Relaxed structures: Pnma SrNbO3(010) on P63/mmc Cr2AlC(0001)

3 cells of SrNbO3(010) on 14 of Cr2AlC(0001), with [100] along [11-20]; the film is strained by +4.2% and −4.1% in the plane and −0.6% along its normal. The learned potential PET-MAD placed the film on the substrate, for up to three pairs of terminations. DFT then relaxed up to 6 Å on each side of the interface, with the rest of the substrate held and the rest of the film rigid, and the same atoms of each slab alone.

The strained slab of Pnma SrNbO3(010) alone (18 Nb, 54 O and 18 Sr atoms), relaxed in r2SCAN+rVV10:
90
Lattice="-5.6485 0 0 1.4121 -17.121 0 0 0 24" pbc="T T F"
O -3.446 -5.145 6.8
O -2.517 -16.578 7.104
O -2.964 -10.835 7.104
O 0.305 -16.573 7.433
Nb -1.241 -15.168 7.435
Nb -4.234 -12.249 7.436
O -0.135 -10.844 7.433
Nb -1.665 -9.435 7.428
Nb -4.668 -6.51 7.448
Nb -2.218 -3.788 7.449
Nb -5.222 -0.862 7.429
O -2.738 -13.707 7.461
O -3.155 -7.962 7.477
O -0.621 -5.148 7.5
O -3.733 -2.33 7.48
O 0.088 -13.71 7.579
O -0.313 -7.975 7.573
O -0.925 -2.323 7.573
Sr -4.06 -15.131 9.227
Sr -1.409 -12.292 9.238
Sr -4.489 -9.414 9.219
Sr -2.394 -0.885 9.228
O -1.407 -15.373 9.346
O -4.074 -12.037 9.346
O -1.833 -9.636 9.338
Sr -1.833 -6.629 9.289
O -4.485 -6.29 9.339
O -2.408 -4.003 9.34
Sr -5.048 -3.672 9.281
O -5.062 -0.654 9.338
O 0.113 -13.733 10.965
O -0.32 -8.03 10.977
O -0.872 -2.309 10.977
Nb -1.216 -15.13 11.342
O -2.716 -13.684 11.332
Nb -4.264 -12.282 11.342
Nb -1.668 -9.424 11.339
O -3.16 -7.967 11.33
O -3.689 -2.285 11.329
Nb -5.225 -0.868 11.339
O 0.299 -16.578 11.383
O -0.171 -10.884 11.382
Nb -4.722 -6.577 11.352
O -0.64 -5.169 11.376
Nb -2.17 -3.717 11.353
O -2.527 -16.541 11.68
O -3.002 -10.826 11.68
O -3.469 -5.125 11.745
Sr -4.056 -15.124 13.291
O -0.997 -14.868 13.348
O -4.441 -12.567 13.348
Sr -1.482 -12.259 13.311
Sr -4.526 -9.417 13.291
O -1.468 -9.161 13.348
O -4.912 -6.86 13.348
Sr -1.953 -6.552 13.311
Sr -4.997 -3.71 13.291
O -1.939 -3.454 13.348
O -5.383 -1.153 13.348
Sr -2.424 -0.846 13.311
O -2.584 -16.485 14.958
O -3.054 -10.777 14.958
O -3.525 -5.071 14.958
O 0.266 -16.625 15.316
O -0.205 -10.918 15.316
O -0.675 -5.211 15.316
Nb -1.197 -15.124 15.357
O -2.671 -13.641 15.38
Nb -4.269 -12.293 15.357
Nb -1.668 -9.417 15.357
O -3.142 -7.934 15.38
Nb -4.739 -6.586 15.357
Nb -2.138 -3.71 15.357
O -3.613 -2.227 15.38
Nb -5.21 -0.879 15.357
O 0.166 -13.779 15.704
O -0.305 -8.072 15.704
O -0.775 -2.365 15.704
Sr -3.914 -15.252 17.163
Sr -1.516 -12.184 17.206
Sr -4.385 -9.545 17.163
Sr -1.987 -6.477 17.206
Sr -4.856 -3.838 17.163
Sr -2.457 -0.77 17.206
O -1.416 -15.422 17.317
O -4.064 -12.001 17.317
O -1.886 -9.715 17.317
O -4.534 -6.294 17.317
O -2.357 -4.008 17.317
O -5.005 -0.587 17.317

The interface (28 Al, 28 C, 56 Cr, 18 Nb, 54 O and 18 Sr atoms), relaxed in r2SCAN+rVV10:
202
Lattice="-5.6485 0 0 1.4121 -17.121 0 0 0 38.4" pbc="T T F"
Cr -4.234 -15.49 7.08
Cr -1.41 -15.49 7.08
Cr -2.822 -13.044 7.08
Cr 0.002 -13.044 7.08
Cr -4.234 -10.598 7.08
Cr -1.41 -10.598 7.08
Cr -2.822 -8.152 7.08
Cr 0.002 -8.152 7.08
Cr -4.234 -5.707 7.08
Cr -1.41 -5.707 7.08
Cr -2.822 -3.261 7.08
Cr 0.002 -3.261 7.08
Cr -4.234 -0.815 7.08
Cr -1.41 -0.815 7.08
C -2.823 -14.674 8.091
C 0.002 -14.674 8.091
C -4.235 -12.228 8.091
C -1.41 -12.228 8.091
C -2.823 -9.782 8.091
C 0.002 -9.782 8.091
C -4.235 -7.336 8.091
C -1.411 -7.336 8.091
C -2.823 -4.89 8.091
C 0.002 -4.89 8.091
C -4.235 -2.445 8.091
C -1.41 -2.445 8.091
C -5.647 0.001 8.091
C -2.823 0.001 8.091
Cr -2.82 -16.305 9.185
Cr 0.004 -16.305 9.185
Cr -4.232 -13.859 9.185
Cr -1.408 -13.859 9.185
Cr -2.82 -11.413 9.185
Cr 0.004 -11.413 9.185
Cr -4.232 -8.967 9.185
Cr -1.408 -8.967 9.185
Cr -2.82 -6.521 9.185
Cr 0.004 -6.521 9.185
Cr -4.232 -4.075 9.185
Cr -1.408 -4.075 9.185
Cr -2.82 -1.629 9.185
Cr 0.004 -1.629 9.185
Al -4.236 -15.49 11.284
Al -1.412 -15.49 11.284
Al -2.824 -13.044 11.284
Al 0 -13.044 11.284
Al -4.236 -10.599 11.284
Al -1.412 -10.599 11.284
Al -2.824 -8.153 11.284
Al 0 -8.153 11.284
Al -4.236 -5.707 11.284
Al -1.412 -5.707 11.284
Al -2.824 -3.261 11.284
Al 0 -3.261 11.284
Al -4.236 -0.815 11.284
Al -1.412 -0.815 11.284
Cr 0.002 -16.308 13.347
Cr -2.824 -16.31 13.35
Cr -4.233 -13.861 13.351
Cr -1.416 -13.861 13.352
Cr -2.821 -11.414 13.364
Cr 0 -11.411 13.36
Cr -4.234 -8.967 13.368
Cr -1.411 -8.968 13.373
Cr -2.818 -6.523 13.371
Cr -0.001 -6.525 13.372
Cr -4.235 -4.08 13.365
Cr -1.407 -4.081 13.367
Cr -2.823 -1.634 13.354
Cr 0 -1.636 13.356
C -2.824 -14.679 14.417
C 0.001 -14.678 14.41
C -4.235 -12.233 14.422
C -1.415 -12.234 14.427
C -2.82 -9.785 14.439
C 0.002 -9.786 14.438
C -4.235 -7.341 14.438
C -1.411 -7.336 14.444
C -2.818 -4.892 14.438
C 0.002 -4.891 14.44
C -4.236 -2.45 14.424
C -1.41 -2.443 14.424
C -2.825 -0.004 14.414
C 0 0 14.414
Cr -4.236 -15.491 15.476
Cr -1.409 -15.499 15.472
Cr -2.83 -13.058 15.494
Cr -0.002 -13.051 15.47
Cr -4.23 -10.607 15.487
Cr -1.408 -10.613 15.504
Cr -2.823 -8.153 15.506
Cr -0.002 -8.157 15.503
Cr -4.232 -5.709 15.489
Cr -1.405 -5.703 15.515
Cr -2.819 -3.253 15.485
Cr 0 -3.253 15.5
Cr -4.241 -0.821 15.478
Cr -1.411 -0.806 15.479
Al -2.814 -16.332 17.518
Al -1.405 -13.887 17.537
Al -4.209 -4.095 17.54
Al 0.01 -16.275 17.582
Al -4.28 -13.848 17.572
Al -2.814 -11.453 17.589
Al 0.029 -11.453 17.597
Al -4.233 -8.997 17.572
Al -1.444 -9.009 17.573
Al -2.808 -6.504 17.628
Al 0.02 -6.519 17.621
Al -1.432 -4.052 17.593
Al -2.809 -1.599 17.569
Al -0.033 -1.582 17.59
Sr -3.228 -16.52 20.802
Sr -0.517 -13.725 20.77
Sr -3.707 -10.73 20.79
Sr -1.019 -7.969 20.778
Sr -4.165 -5.12 20.771
Sr -1.489 -2.333 20.796
O -0.108 -16.186 21.055
O -3.643 -14.076 21.057
O -0.582 -10.43 21.064
O -4.16 -8.284 21.065
O -1.03 -4.789 21.066
O -4.607 -2.638 21.062
O -2.116 -12.254 22.495
O -2.59 -6.546 22.525
O -3.063 -0.842 22.509
Nb -0.348 -16.524 22.876
Nb -3.414 -13.693 22.868
O 0.708 -12.253 22.882
Nb -0.818 -10.816 22.869
Nb -3.893 -7.983 22.891
O 0.232 -6.545 22.938
Nb -1.286 -5.111 22.888
Nb -4.359 -2.285 22.876
O -0.237 -0.845 22.9
O -1.878 -15.11 23.011
O -2.366 -9.4 23.002
O -2.818 -3.692 23.002
O 0.942 -15.109 23.428
O 0.473 -9.405 23.441
O -0.001 -3.694 23.442
O -0.581 -16.84 24.91
Sr -3.174 -16.536 24.908
Sr -0.587 -13.683 24.907
O -3.19 -13.376 24.907
O -1.056 -11.131 24.909
Sr -3.644 -10.835 24.911
Sr -1.06 -7.977 24.912
O -3.657 -7.666 24.917
O -1.53 -5.423 24.918
Sr -4.114 -5.123 24.912
Sr -1.529 -2.265 24.915
O -4.129 -1.961 24.913
O 0.966 -15.132 26.541
O 0.495 -9.425 26.541
O 0.024 -3.718 26.541
Nb -0.35 -16.535 26.901
O -1.865 -15.083 26.867
Nb -3.424 -13.678 26.902
O 0.679 -12.276 26.925
Nb -0.82 -10.828 26.901
O -2.336 -9.376 26.867
Nb -3.895 -7.971 26.902
O 0.208 -6.569 26.925
Nb -1.291 -5.121 26.901
O -2.807 -3.669 26.867
Nb -4.366 -2.264 26.902
O -0.262 -0.862 26.925
O -2.147 -12.227 27.302
O -2.618 -6.52 27.302
O -3.089 -0.813 27.302
O -0.14 -16.273 28.916
O -3.626 -13.933 28.917
O -0.611 -10.566 28.916
O -4.097 -8.226 28.917
O -1.082 -4.859 28.916
O -4.568 -2.519 28.917
Sr -3.131 -16.567 28.979
Sr -0.646 -13.628 28.968
Sr -3.602 -10.86 28.979
Sr -1.117 -7.921 28.968
Sr -4.072 -5.153 28.979
Sr -1.587 -2.214 28.968
O 0.703 -12.26 30.738
O -2.123 -12.247 30.727
O 0.233 -6.553 30.738
O -2.594 -6.54 30.727
O -3.064 -0.833 30.727
O -0.238 -0.846 30.738
Nb -0.318 -16.48 30.816
O -1.877 -15.106 30.755
Nb -3.459 -13.719 30.818
Nb -0.789 -10.773 30.816
O -2.348 -9.399 30.755
Nb -3.929 -8.012 30.818
Nb -1.26 -5.066 30.816
O -2.818 -3.692 30.755
Nb -4.4 -2.305 30.818
O 0.952 -15.114 31.385
O 0.481 -9.407 31.385
O 0.01 -3.7 31.385

The strained slab of Pnma SrNbO3(010) alone (18 Nb, 54 O and 18 Sr atoms), relaxed in r2SCAN+rVV10:
90
Lattice="-5.6485 0 0 1.4121 -17.121 0 0 0 24" pbc="T T F"
O -0.117 -16.236 6.81
O -3.646 -13.985 6.81
O -0.588 -10.532 6.81
O -4.117 -8.277 6.81
O -1.058 -4.826 6.81
O -4.587 -2.573 6.81
Sr -3.263 -16.442 6.887
Sr -0.505 -13.776 6.882
Sr -3.734 -10.735 6.887
Sr -0.975 -8.07 6.882
Sr -4.204 -5.031 6.886
Sr -1.446 -2.365 6.883
O -2.129 -12.247 8.334
O -2.598 -6.542 8.334
O -3.069 -0.834 8.332
Nb -0.356 -16.547 8.728
Nb -3.406 -13.678 8.729
O 0.696 -12.271 8.721
Nb -0.827 -10.84 8.728
Nb -3.876 -7.971 8.729
O 0.227 -6.562 8.722
Nb -1.297 -5.133 8.729
Nb -4.346 -2.265 8.728
O -0.244 -0.856 8.72
O -1.87 -15.101 8.768
O -2.341 -9.394 8.768
O -2.812 -3.688 8.768
O 0.958 -15.126 9.173
O 0.487 -9.418 9.171
O 0.015 -3.711 9.173
O -0.575 -16.822 10.725
O -3.193 -13.399 10.725
O -1.046 -11.114 10.725
O -3.664 -7.693 10.725
O -1.517 -5.407 10.725
O -4.134 -1.985 10.725
Sr -3.179 -16.534 10.796
Sr -0.571 -13.7 10.793
Sr -3.65 -10.827 10.797
Sr -1.041 -7.993 10.793
Sr -4.121 -5.119 10.796
Sr -1.512 -2.285 10.793
O 0.969 -15.136 12.372
O 0.498 -9.429 12.372
O 0.028 -3.722 12.372
Nb -0.346 -16.538 12.732
O -1.862 -15.086 12.698
Nb -3.421 -13.681 12.733
Nb -0.817 -10.831 12.732
O -2.333 -9.379 12.698
Nb -3.892 -7.974 12.733
Nb -1.288 -5.124 12.732
O -2.804 -3.672 12.698
Nb -4.363 -2.267 12.733
O 0.682 -12.279 12.756
O 0.212 -6.572 12.756
O -0.259 -0.866 12.756
O -2.144 -12.231 13.133
O -2.615 -6.524 13.133
O -3.086 -0.817 13.133
O -0.137 -16.277 14.747
O -3.623 -13.937 14.748
O -0.608 -10.57 14.747
O -4.094 -8.23 14.748
O -1.078 -4.863 14.747
O -4.564 -2.523 14.748
Sr -3.128 -16.57 14.81
Sr -0.643 -13.632 14.799
Sr -3.598 -10.864 14.81
Sr -1.113 -7.925 14.799
Sr -4.069 -5.157 14.81
Sr -1.584 -2.218 14.799
Nb -0.315 -16.484 16.648
O -1.873 -15.11 16.586
Nb -3.455 -13.723 16.649
O -2.119 -12.251 16.558
O 0.707 -12.264 16.569
Nb -0.786 -10.777 16.648
O -2.344 -9.403 16.586
Nb -3.926 -8.015 16.649
O 0.236 -6.557 16.569
O -2.59 -6.544 16.558
Nb -1.257 -5.07 16.648
O -2.815 -3.696 16.586
Nb -4.397 -2.309 16.649
O -0.235 -0.85 16.569
O -3.061 -0.837 16.558
O 0.955 -15.118 17.216
O 0.484 -9.411 17.216
O 0.014 -3.704 17.216
